Relaxed structures from a DFT study of interstitial F at the 1/2⟨110⟩ edge dislocation in Cu (Fm-3m)

They can include metastable forms and reference structures, such as a clean host or a free molecule. Learned potentials proposed many of the starting structures, and made any amorphous part.

The defect in the dipole's cell (Cu744F), relaxed in PBEsol with the first 498 atoms held:
745
Lattice="39.2928 0 0 0.0652 24.6673 2.1821 0 0 8.7284" pbc="T T T"
Cu 5.089 1.185 0.643
Cu 7.713 1.241 0.63
Cu 12.999 1.242 0.629
Cu 15.63 1.194 0.639
Cu 10.354 1.254 0.627
Cu 18.799 7.198 0.646
Cu 33.928 0.782 0.716
Cu 36.534 0.855 0.705
Cu 39.145 0.963 0.687
Cu 2.47 1.083 0.664
Cu 4.413 7.314 0.707
Cu 16.393 7.328 0.745
Cu 6.801 7.376 0.841
Cu 14.007 7.36 0.882
Cu 9.194 7.347 0.952
Cu 11.606 7.337 0.968
Cu 11.69 3.262 1.247
Cu 1.09 3.043 1.344
Cu 3.714 3.163 1.313
Cu 6.355 3.248 1.277
Cu 14.358 3.248 1.267
Cu 17.007 3.177 1.303
Cu 9.016 3.266 1.251
Cu 25.071 9.005 1.345
Cu 27.552 8.967 1.328
Cu 30.038 8.955 1.322
Cu 32.524 8.962 1.328
Cu 35.009 8.998 1.342
Cu 32.599 2.797 1.386
Cu 35.184 2.846 1.381
Cu 37.776 2.931 1.367
Cu 22.6 9.085 1.366
Cu 37.483 9.075 1.36
Cu 0.648 9.191 1.385
Cu 20.147 9.207 1.397
Cu 3.089 9.328 1.43
Cu 17.708 9.346 1.448
Cu 34.923 15.206 1.37
Cu 37.361 15.303 1.44
Cu 5.526 9.432 1.498
Cu 15.269 9.433 1.52
Cu 0.508 15.44 1.487
Cu 2.964 15.559 1.514
Cu 5.437 15.64 1.531
Cu 15.375 15.643 1.532
Cu 7.921 15.679 1.546
Cu 12.893 15.679 1.548
Cu 10.399 9.442 1.607
Cu 12.832 9.444 1.587
Cu 7.966 9.455 1.571
Cu 10.407 15.689 1.554
Cu 10.356 5.27 1.825
Cu 13.034 5.269 1.841
Cu 4.961 5.233 1.935
Cu 15.742 5.24 1.909
Cu 7.671 5.276 1.856
Cu 21.044 5.02 2.031
Cu 38.989 5.01 2.039
Cu 2.3 5.124 2.001
Cu 18.425 5.138 1.986
Cu 28.745 4.833 2.072
Cu 31.298 4.831 2.073
Cu 33.853 4.858 2.071
Cu 36.414 4.918 2.061
Cu 31.277 11.031 2.054
Cu 33.744 11.046 2.075
Cu 36.209 11.102 2.103
Cu 38.665 11.208 2.132
Cu 1.818 11.341 2.164
Cu 18.982 11.357 2.171
Cu 4.266 11.46 2.203
Cu 6.72 11.522 2.248
Cu 16.533 11.468 2.212
Cu 36.041 17.319 2.158
Cu 38.456 17.451 2.243
Cu 35.344 23.451 2.234
Cu 37.963 23.549 2.213
Cu 1.288 23.669 2.191
Cu 3.9 23.779 2.171
Cu 6.506 23.856 2.16
Cu 9.114 23.892 2.158
Cu 11.727 23.894 2.159
Cu 14.338 23.862 2.16
Cu 9.175 11.532 2.286
Cu 11.625 11.528 2.291
Cu 14.078 11.518 2.26
Cu 1.626 17.575 2.27
Cu 4.123 17.67 2.273
Cu 6.636 17.729 2.274
Cu 14.188 17.732 2.275
Cu 9.154 17.755 2.276
Cu 11.671 17.755 2.277
Cu 3.779 1.138 2.835
Cu 6.399 1.22 2.817
Cu 14.316 1.224 2.814
Cu 9.031 1.251 2.81
Cu 11.678 1.251 2.809
Cu 24.998 6.94 2.784
Cu 27.512 6.899 2.781
Cu 30.03 6.886 2.78
Cu 32.547 6.896 2.782
Cu 35.064 6.934 2.784
Cu 22.495 7.017 2.787
Cu 37.572 7.008 2.784
Cu 0.765 7.115 2.794
Cu 20.02 7.13 2.805
Cu 3.209 7.248 2.841
Cu 32.5 13.112 2.784
Cu 34.956 13.138 2.828
Cu 35.231 0.814 2.894
Cu 37.838 0.906 2.879
Cu 1.16 1.023 2.858
Cu 17.591 7.269 2.869
Cu 37.408 13.226 2.871
Cu 0.561 13.357 2.907
Cu 3.01 13.484 2.937
Cu 5.608 7.36 2.953
Cu 15.2 7.36 2.996
Cu 5.47 13.57 2.965
Cu 7.936 13.607 2.993
Cu 10.403 13.612 3.007
Cu 12.869 13.604 2.997
Cu 15.334 13.572 2.97
Cu 0.148 19.567 3.039
Cu 2.738 19.674 3.008
Cu 5.306 19.753 2.991
Cu 7.864 19.8 2.985
Cu 10.417 19.815 2.985
Cu 12.971 19.803 2.987
Cu 12.81 7.347 3.118
Cu 7.995 7.365 3.088
Cu 36.807 19.45 3.092
Cu 10.399 7.336 3.155
Cu 7.683 3.263 3.444
Cu 10.353 3.264 3.428
Cu 13.026 3.259 3.437
Cu 39.077 2.984 3.539
Cu 2.4 3.104 3.512
Cu 18.324 3.12 3.504
Cu 5.032 3.214 3.477
Cu 15.685 3.222 3.467
Cu 23.833 9.04 3.537
Cu 26.311 8.982 3.518
Cu 28.795 8.958 3.506
Cu 31.281 8.956 3.506
Cu 33.767 8.975 3.517
Cu 36.248 9.031 3.533
Cu 33.891 2.817 3.567
Cu 36.479 2.884 3.558
Cu 21.371 9.142 3.562
Cu 38.715 9.129 3.553
Cu 1.87 9.259 3.587
Cu 18.926 9.278 3.602
Cu 4.307 9.389 3.643
Cu 36.143 15.245 3.589
Cu 38.58 15.371 3.648
Cu 14.05 9.445 3.74
Cu 16.489 9.4 3.664
Cu 6.747 9.452 3.719
Cu 1.733 15.503 3.684
Cu 4.199 15.605 3.705
Cu 6.678 15.664 3.721
Cu 9.164 15.687 3.733
Cu 11.65 15.686 3.735
Cu 14.135 15.665 3.723
Cu 38.032 21.527 3.731
Cu 1.356 21.648 3.703
Cu 3.956 21.751 3.683
Cu 6.545 21.821 3.673
Cu 14.296 21.827 3.674
Cu 9.128 21.856 3.671
Cu 11.711 21.858 3.672
Cu 9.183 9.448 3.778
Cu 11.615 9.441 3.786
Cu 35.399 21.422 3.766
Cu 9.018 5.274 4.016
Cu 11.693 5.269 4.009
Cu 17.093 5.196 4.133
Cu 6.315 5.265 4.074
Cu 14.385 5.262 4.051
Cu 35.132 4.884 4.25
Cu 37.699 4.961 4.234
Cu 0.993 5.065 4.204
Cu 19.741 5.077 4.194
Cu 3.622 5.183 4.154
Cu 30.044 11.031 4.232
Cu 32.511 11.035 4.245
Cu 30.021 4.828 4.255
Cu 32.575 4.841 4.255
Cu 34.978 11.068 4.271
Cu 37.438 11.149 4.3
Cu 0.595 11.273 4.329
Cu 34.846 17.277 4.274
Cu 5.203 23.822 4.347
Cu 15.642 23.831 4.346
Cu 7.809 23.879 4.34
Cu 10.42 23.897 4.341
Cu 13.033 23.882 4.341
Cu 3.041 11.406 4.365
Cu 17.758 11.419 4.373
Cu 5.492 11.499 4.407
Cu 15.305 11.501 4.418
Cu 37.243 17.382 4.391
Cu 0.389 17.517 4.444
Cu 36.653 23.495 4.406
Cu 39.272 23.609 4.384
Cu 2.595 23.727 4.363
Cu 7.948 11.531 4.452
Cu 10.4 11.53 4.475
Cu 12.851 11.526 4.461
Cu 2.872 17.626 4.455
Cu 5.379 17.704 4.455
Cu 7.895 17.745 4.457
Cu 12.93 17.747 4.459
Cu 10.413 17.758 4.459
Cu 2.47 1.083 5.029
Cu 5.089 1.185 5.007
Cu 7.713 1.241 4.994
Cu 12.999 1.242 4.993
Cu 15.63 1.194 5.003
Cu 10.354 1.254 4.991
Cu 26.254 6.915 4.964
Cu 28.771 6.889 4.962
Cu 31.288 6.888 4.963
Cu 33.806 6.911 4.966
Cu 23.744 6.974 4.967
Cu 36.32 6.966 4.966
Cu 21.253 7.069 4.975
Cu 38.819 7.058 4.969
Cu 1.993 7.179 4.992
Cu 18.799 7.198 5.011
Cu 33.728 13.119 4.987
Cu 36.183 13.174 5.033
Cu 33.928 0.782 5.08
Cu 36.534 0.855 5.07
Cu 39.145 0.963 5.051
Cu 4.413 7.314 5.071
Cu 16.393 7.328 5.109
Cu 38.631 13.289 5.072
Cu 1.784 13.423 5.105
Cu 4.239 13.533 5.133
Cu 16.565 13.54 5.136
Cu 6.801 7.376 5.206
Cu 14.007 7.36 5.246
Cu 6.703 13.594 5.162
Cu 9.17 13.612 5.185
Cu 11.636 13.61 5.187
Cu 14.101 13.593 5.167
Cu 38.132 19.508 5.243
Cu 1.447 19.623 5.204
Cu 4.023 19.717 5.18
Cu 6.586 19.781 5.169
Cu 9.141 19.811 5.166
Cu 11.694 19.812 5.167
Cu 14.249 19.785 5.171
Cu 9.194 7.347 5.316
Cu 11.606 7.337 5.332
Cu 35.464 19.403 5.313
Cu 6.355 3.248 5.641
Cu 14.358 3.248 5.632
Cu 9.016 3.266 5.615
Cu 11.69 3.262 5.612
Cu 35.184 2.846 5.746
Cu 37.776 2.931 5.731
Cu 1.09 3.043 5.708
Cu 3.714 3.163 5.677
Cu 17.007 3.177 5.668
Cu 25.071 9.005 5.709
Cu 27.552 8.967 5.693
Cu 30.038 8.955 5.686
Cu 32.524 8.962 5.692
Cu 35.009 8.998 5.707
Cu 22.6 9.085 5.73
Cu 37.483 9.075 5.724
Cu 34.923 15.206 5.734
Cu 32.599 2.797 5.75
Cu 0.648 9.191 5.75
Cu 20.147 9.207 5.761
Cu 3.089 9.328 5.794
Cu 17.708 9.346 5.812
Cu 37.361 15.303 5.804
Cu 5.526 9.432 5.862
Cu 15.269 9.433 5.884
Cu 7.966 9.455 5.936
Cu 0.508 15.44 5.851
Cu 2.964 15.559 5.878
Cu 5.437 15.64 5.896
Cu 15.375 15.643 5.896
Cu 7.921 15.679 5.91
Cu 10.407 15.689 5.918
Cu 12.893 15.679 5.912
Cu 36.717 21.469 5.93
Cu 39.343 21.589 5.898
Cu 2.658 21.703 5.874
Cu 5.251 21.791 5.859
Cu 7.837 21.843 5.854
Cu 13.003 21.847 5.855
Cu 10.42 21.861 5.854
Cu 10.399 9.442 5.971
Cu 12.832 9.444 5.951
Cu 7.671 5.276 6.22
Cu 10.356 5.27 6.189
Cu 13.034 5.268 6.205
Cu 18.425 5.138 6.35
Cu 4.961 5.233 6.299
Cu 15.742 5.24 6.273
Cu 28.745 4.833 6.436
Cu 31.298 4.831 6.437
Cu 33.853 4.858 6.435
Cu 36.414 4.918 6.425
Cu 21.044 5.02 6.395
Cu 38.989 5.01 6.403
Cu 2.3 5.124 6.365
Cu 31.277 11.031 6.418
Cu 33.744 11.046 6.439
Cu 36.209 11.102 6.468
Cu 38.665 11.208 6.496
Cu 1.818 11.341 6.528
Cu 18.982 11.357 6.535
Cu 36.041 17.319 6.522
Cu 3.9 23.779 6.536
Cu 6.506 23.856 6.524
Cu 9.114 23.892 6.523
Cu 11.727 23.894 6.523
Cu 14.338 23.862 6.525
Cu 4.266 11.46 6.567
Cu 6.72 11.522 6.612
Cu 9.175 11.532 6.65
Cu 14.078 11.518 6.624
Cu 16.533 11.468 6.577
Cu 38.456 17.451 6.607
Cu 1.626 17.575 6.634
Cu 4.123 17.67 6.637
Cu 6.636 17.729 6.638
Cu 14.188 17.732 6.639
Cu 9.154 17.755 6.641
Cu 11.671 17.755 6.642
Cu 35.344 23.451 6.598
Cu 37.963 23.549 6.577
Cu 1.288 23.669 6.555
Cu 11.625 11.528 6.655
Cu 24.998 6.94 7.148
Cu 27.512 6.899 7.145
Cu 30.03 6.886 7.144
Cu 32.547 6.896 7.146
Cu 35.064 6.934 7.148
Cu 37.572 7.008 7.148
Cu 32.5 13.112 7.148
Cu 37.838 0.906 7.243
Cu 1.16 1.023 7.222
Cu 3.779 1.138 7.199
Cu 6.399 1.22 7.181
Cu 14.316 1.224 7.178
Cu 9.031 1.251 7.173
Cu 11.678 1.251 7.173
Cu 22.495 7.017 7.151
Cu 0.765 7.115 7.157
Cu 20.02 7.13 7.168
Cu 3.209 7.248 7.204
Cu 17.591 7.269 7.233
Cu 34.956 13.138 7.192
Cu 37.408 13.226 7.235
Cu 35.231 0.814 7.258
Cu 5.608 7.36 7.316
Cu 0.561 13.357 7.271
Cu 3.01 13.484 7.302
Cu 5.47 13.57 7.33
Cu 15.334 13.572 7.334
Cu 7.864 19.8 7.349
Cu 10.417 19.815 7.349
Cu 15.2 7.36 7.36
Cu 7.936 13.607 7.357
Cu 10.403 13.612 7.371
Cu 12.869 13.604 7.362
Cu 0.148 19.567 7.403
Cu 2.738 19.674 7.372
Cu 5.306 19.753 7.355
Cu 12.971 19.803 7.351
Cu 10.399 7.336 7.519
Cu 12.809 7.347 7.482
Cu 7.995 7.365 7.452
Cu 36.807 19.45 7.456
Cu 5.032 3.214 7.841
Cu 15.685 3.222 7.83
Cu 7.683 3.263 7.808
Cu 10.353 3.264 7.792
Cu 13.026 3.259 7.801
Cu 33.891 2.817 7.931
Cu 36.479 2.884 7.921
Cu 39.077 2.984 7.902
Cu 2.4 3.104 7.875
Cu 18.324 3.12 7.868
Cu 23.833 9.04 7.901
Cu 26.311 8.982 7.882
Cu 28.795 8.958 7.869
Cu 31.281 8.956 7.869
Cu 33.767 8.975 7.881
Cu 36.248 9.031 7.896
Cu 21.371 9.142 7.926
Cu 38.715 9.129 7.917
Cu 1.87 9.259 7.951
Cu 18.926 9.278 7.965
Cu 4.307 9.389 8.007
Cu 16.489 9.4 8.028
Cu 36.143 15.245 7.954
Cu 38.58 15.371 8.013
Cu 1.733 15.503 8.049
Cu 3.956 21.751 8.048
Cu 6.545 21.821 8.037
Cu 14.296 21.827 8.038
Cu 9.128 21.856 8.036
Cu 11.711 21.858 8.036
Cu 9.183 9.448 8.142
Cu 14.05 9.445 8.104
Cu 6.747 9.452 8.083
Cu 4.199 15.605 8.07
Cu 6.678 15.664 8.086
Cu 9.164 15.687 8.098
Cu 11.65 15.686 8.099
Cu 14.135 15.665 8.088
Cu 35.399 21.422 8.13
Cu 38.032 21.527 8.095
Cu 1.356 21.648 8.067
Cu 11.615 9.441 8.15
Cu 6.315 5.265 8.438
Cu 9.018 5.274 8.38
Cu 11.693 5.269 8.373
Cu 14.385 5.262 8.414
Cu 3.622 5.183 8.518
Cu 17.093 5.196 8.497
Cu 30.021 4.828 8.618
Cu 32.575 4.841 8.619
Cu 35.132 4.884 8.613
Cu 37.699 4.961 8.597
Cu 0.993 5.065 8.568
Cu 19.741 5.077 8.558
Cu 30.044 11.031 8.596
Cu 32.511 11.035 8.608
Cu 34.978 11.068 8.635
Cu 34.846 17.277 8.638
Cu 37.438 11.149 8.663
Cu 0.595 11.273 8.693
Cu 3.041 11.406 8.729
Cu 17.758 11.419 8.737
Cu 39.272 23.609 8.749
Cu 2.595 23.727 8.727
Cu 5.203 23.822 8.711
Cu 15.642 23.831 8.711
Cu 7.809 23.879 8.705
Cu 10.42 23.897 8.706
Cu 13.033 23.882 8.706
Cu 5.492 11.499 8.771
Cu 7.948 11.531 8.816
Cu 10.4 11.53 8.839
Cu 12.851 11.526 8.825
Cu 15.305 11.501 8.782
Cu 37.243 17.382 8.756
Cu 0.389 17.517 8.809
Cu 2.872 17.626 8.82
Cu 5.379 17.704 8.82
Cu 7.895 17.745 8.822
Cu 12.93 17.747 8.823
Cu 10.413 17.758 8.824
Cu 36.653 23.495 8.771
Cu 26.254 6.915 9.328
Cu 28.771 6.889 9.326
Cu 31.288 6.888 9.327
Cu 33.806 6.911 9.329
Cu 23.744 6.974 9.331
Cu 36.32 6.966 9.33
Cu 21.253 7.069 9.338
Cu 38.819 7.058 9.332
Cu 1.993 7.179 9.356
Cu 33.728 13.119 9.352
Cu 36.183 13.174 9.398
Cu 38.631 13.289 9.437
Cu 1.784 13.423 9.47
Cu 4.239 13.533 9.498
Cu 16.565 13.54 9.501
Cu 6.703 13.594 9.527
Cu 9.17 13.612 9.549
Cu 14.101 13.593 9.532
Cu 4.023 19.717 9.545
Cu 6.586 19.781 9.534
Cu 9.141 19.811 9.531
Cu 11.694 19.812 9.532
Cu 14.249 19.785 9.536
Cu 11.636 13.61 9.552
Cu 38.132 19.508 9.608
Cu 1.447 19.623 9.568
Cu 35.464 19.403 9.677
Cu 2.658 21.703 10.239
Cu 5.251 21.791 10.224
Cu 7.837 21.843 10.218
Cu 13.003 21.847 10.22
Cu 10.42 21.861 10.219
Cu 36.717 21.469 10.295
Cu 39.343 21.589 10.263
Cu 26.093 0.782 0.694
Cu 28.717 0.763 0.708
Cu 31.326 0.759 0.715
Cu 23.491 0.867 0.68
Cu 20.868 0.988 0.669
Cu 18.248 1.103 0.655
Cu 19.638 3.062 1.333
Cu 27.431 2.801 1.376
Cu 30.017 2.788 1.381
Cu 22.253 2.945 1.353
Cu 24.848 2.852 1.368
Cu 25.182 15.196 1.377
Cu 22.732 15.293 1.425
Cu 20.296 15.448 1.47
Cu 17.843 15.565 1.501
Cu 26.454 17.252 2.041
Cu 28.851 17.303 1.953
Cu 31.265 17.284 1.958
Cu 33.657 17.262 2.036
Cu 23.627 4.925 2.053
Cu 26.189 4.862 2.066
Cu 26.345 11.049 2.078
Cu 28.811 11.03 2.055
Cu 23.882 11.107 2.108
Cu 21.427 11.219 2.137
Cu 24.035 17.281 2.133
Cu 21.623 17.456 2.208
Cu 19.166 17.583 2.239
Cu 24.793 23.431 2.196
Cu 27.47 23.427 2.24
Cu 30.104 23.401 2.247
Cu 22.158 23.587 2.188
Cu 19.544 23.698 2.176
Cu 16.939 23.797 2.167
Cu 16.684 17.674 2.258
F 25.046 19.92 2.336
Cu 32.734 23.409 2.252
Cu 19.557 1.046 2.845
Cu 16.937 1.155 2.829
Cu 25.143 13.137 2.833
Cu 27.599 13.11 2.788
Cu 30.05 13.106 2.77
Cu 24.796 0.819 2.87
Cu 27.404 0.766 2.881
Cu 30.028 0.764 2.898
Cu 32.632 0.771 2.901
Cu 22.179 0.925 2.857
Cu 22.689 13.231 2.871
Cu 20.243 13.37 2.903
Cu 17.794 13.492 2.936
Cu 23.039 19.417 3.015
Cu 20.579 19.59 2.985
Cu 18.052 19.688 2.983
Cu 15.514 19.761 2.986
Cu 31.476 19.365 3.246
Cu 34.131 19.374 3.172
Cu 28.896 19.376 3.283
Cu 23.553 2.893 3.544
Cu 20.948 3 3.526
Cu 26.407 15.178 3.525
Cu 28.843 15.187 3.473
Cu 31.273 15.185 3.474
Cu 33.706 15.185 3.519
Cu 26.472 19.248 3.517
Cu 26.14 2.82 3.556
Cu 28.723 2.789 3.561
Cu 31.31 2.794 3.568
Cu 23.958 15.237 3.589
Cu 21.521 15.383 3.635
Cu 19.073 15.512 3.668
Cu 16.61 15.608 3.698
Cu 22.065 21.565 3.69
Cu 19.45 21.678 3.687
Cu 16.869 21.767 3.677
Cu 27.508 21.42 3.822
Cu 30.147 21.4 3.828
Cu 32.778 21.387 3.807
Cu 24.723 21.493 3.831
Cu 30.075 17.287 4.13
Cu 24.909 4.889 4.243
Cu 22.339 4.97 4.225
Cu 27.578 11.037 4.247
Cu 27.675 17.254 4.19
Cu 32.469 17.268 4.171
Cu 27.467 4.844 4.251
Cu 25.113 11.072 4.276
Cu 22.653 11.159 4.304
Cu 20.204 11.288 4.335
Cu 25.25 17.243 4.265
Cu 22.862 17.389 4.377
Cu 20.406 17.526 4.408
Cu 17.929 17.633 4.43
Cu 15.435 17.705 4.448
Cu 26.139 23.423 4.396
Cu 28.801 23.421 4.432
Cu 31.428 23.409 4.438
Cu 34.044 23.426 4.428
Cu 23.473 23.525 4.375
Cu 20.85 23.638 4.364
Cu 18.24 23.751 4.354
Cu 23.492 0.859 5.042
Cu 20.87 0.981 5.032
Cu 18.249 1.101 5.019
Cu 26.371 13.119 4.994
Cu 28.824 13.106 4.958
Cu 31.275 13.106 4.956
Cu 23.915 13.178 5.036
Cu 26.098 0.778 5.055
Cu 28.708 0.751 5.069
Cu 31.328 0.76 5.082
Cu 21.466 13.3 5.069
Cu 19.019 13.434 5.101
Cu 21.9 19.526 5.165
Cu 19.331 19.638 5.163
Cu 16.786 19.727 5.165
Cu 24.672 19.392 5.328
Cu 32.794 19.363 5.397
Cu 30.162 19.366 5.458
Cu 27.579 19.365 5.576
Cu 24.848 2.847 5.731
Cu 27.431 2.798 5.74
Cu 30.014 2.784 5.745
Cu 22.254 2.941 5.716
Cu 19.638 3.061 5.698
Cu 25.181 15.2 5.745
Cu 27.624 15.186 5.679
Cu 30.055 15.19 5.65
Cu 32.487 15.182 5.673
Cu 22.739 15.307 5.797
Cu 20.297 15.448 5.832
Cu 17.842 15.564 5.865
Cu 26.108 21.355 5.94
Cu 23.383 21.479 5.883
Cu 20.756 21.613 5.864
Cu 18.161 21.722 5.862
Cu 15.581 21.802 5.858
Cu 28.83 21.404 6.009
Cu 31.461 21.388 6.004
Cu 34.091 21.397 5.971
Cu 28.868 17.285 6.332
Cu 31.273 17.281 6.323
Cu 23.627 4.924 6.416
Cu 26.189 4.861 6.429
Cu 26.346 11.049 6.443
Cu 28.812 11.029 6.419
Cu 26.448 17.28 6.385
Cu 33.66 17.261 6.402
Cu 23.882 11.108 6.472
Cu 21.427 11.218 6.5
Cu 24.06 17.311 6.518
Cu 22.169 23.568 6.546
Cu 19.547 23.692 6.54
Cu 16.94 23.795 6.532
Cu 21.625 17.456 6.566
Cu 19.165 17.579 6.601
Cu 16.683 17.673 6.621
Cu 24.81 23.441 6.55
Cu 27.449 23.393 6.582
Cu 30.112 23.408 6.618
Cu 32.736 23.41 6.618
Cu 30.049 13.108 7.135
Cu 24.795 0.813 7.236
Cu 27.403 0.762 7.245
Cu 22.183 0.92 7.218
Cu 19.56 1.044 7.208
Cu 16.938 1.154 7.193
Cu 25.143 13.136 7.198
Cu 27.6 13.109 7.154
Cu 22.688 13.228 7.234
Cu 30.016 0.75 7.256
Cu 32.63 0.768 7.265
Cu 20.242 13.367 7.266
Cu 17.793 13.491 7.3
Cu 23.131 19.451 7.277
Cu 20.591 19.577 7.334
Cu 18.053 19.684 7.344
Cu 15.514 19.76 7.349
Cu 34.128 19.374 7.537
Cu 26.09 19.368 7.609
Cu 31.465 19.364 7.612
Cu 28.845 19.364 7.669
Cu 28.839 15.193 7.842
Cu 31.27 15.186 7.839
Cu 26.14 2.818 7.919
Cu 28.723 2.789 7.924
Cu 31.306 2.789 7.929
Cu 23.553 2.892 7.907
Cu 20.949 2.999 7.889
Cu 26.407 15.183 7.881
Cu 33.705 15.185 7.884
Cu 23.957 15.235 7.951
Cu 21.515 15.375 7.995
Cu 19.07 15.508 8.032
Cu 22.057 21.545 8.038
Cu 19.455 21.669 8.044
Cu 16.871 21.765 8.041
Cu 16.608 15.607 8.062
Cu 24.722 21.416 8.068
Cu 27.457 21.365 8.124
Cu 30.135 21.391 8.192
Cu 32.775 21.385 8.172
Cu 27.644 17.295 8.523
Cu 30.065 17.288 8.497
Cu 32.465 17.269 8.536
Cu 27.467 4.844 8.615
Cu 24.91 4.889 8.606
Cu 22.339 4.97 8.589
Cu 27.578 11.037 8.611
Cu 25.113 11.071 8.64
Cu 25.265 17.235 8.642
Cu 22.653 11.157 8.668
Cu 20.203 11.285 8.698
Cu 22.831 17.372 8.715
Cu 26.123 23.422 8.737
Cu 23.49 23.506 8.723
Cu 20.857 23.632 8.723
Cu 18.243 23.748 8.717
Cu 20.392 17.52 8.77
Cu 17.923 17.63 8.794
Cu 15.433 17.705 8.812
Cu 28.772 23.392 8.779
Cu 31.422 23.403 8.801
Cu 34.044 23.425 8.793
Cu 28.825 13.108 9.323
Cu 31.274 13.108 9.32
Cu 24.272 19.314 9.307
Cu 26.372 13.119 9.356
Cu 23.915 13.174 9.4
Cu 21.464 13.293 9.432
Cu 19.019 13.434 9.466
Cu 21.83 19.521 9.517
Cu 19.313 19.636 9.524
Cu 16.781 19.727 9.529
Cu 27.541 19.36 9.814
Cu 30.161 19.369 9.812
Cu 32.794 19.364 9.76
Cu 27.625 15.188 10.035
Cu 30.054 15.195 10.017
Cu 32.486 15.183 10.037
Cu 23.288 21.524 10.207
Cu 26.21 21.489 10.235
Cu 20.734 21.62 10.233
Cu 18.157 21.724 10.226
Cu 15.58 21.802 10.222
Cu 34.09 21.396 10.335
Cu 28.801 21.389 10.362
Cu 31.454 21.386 10.366
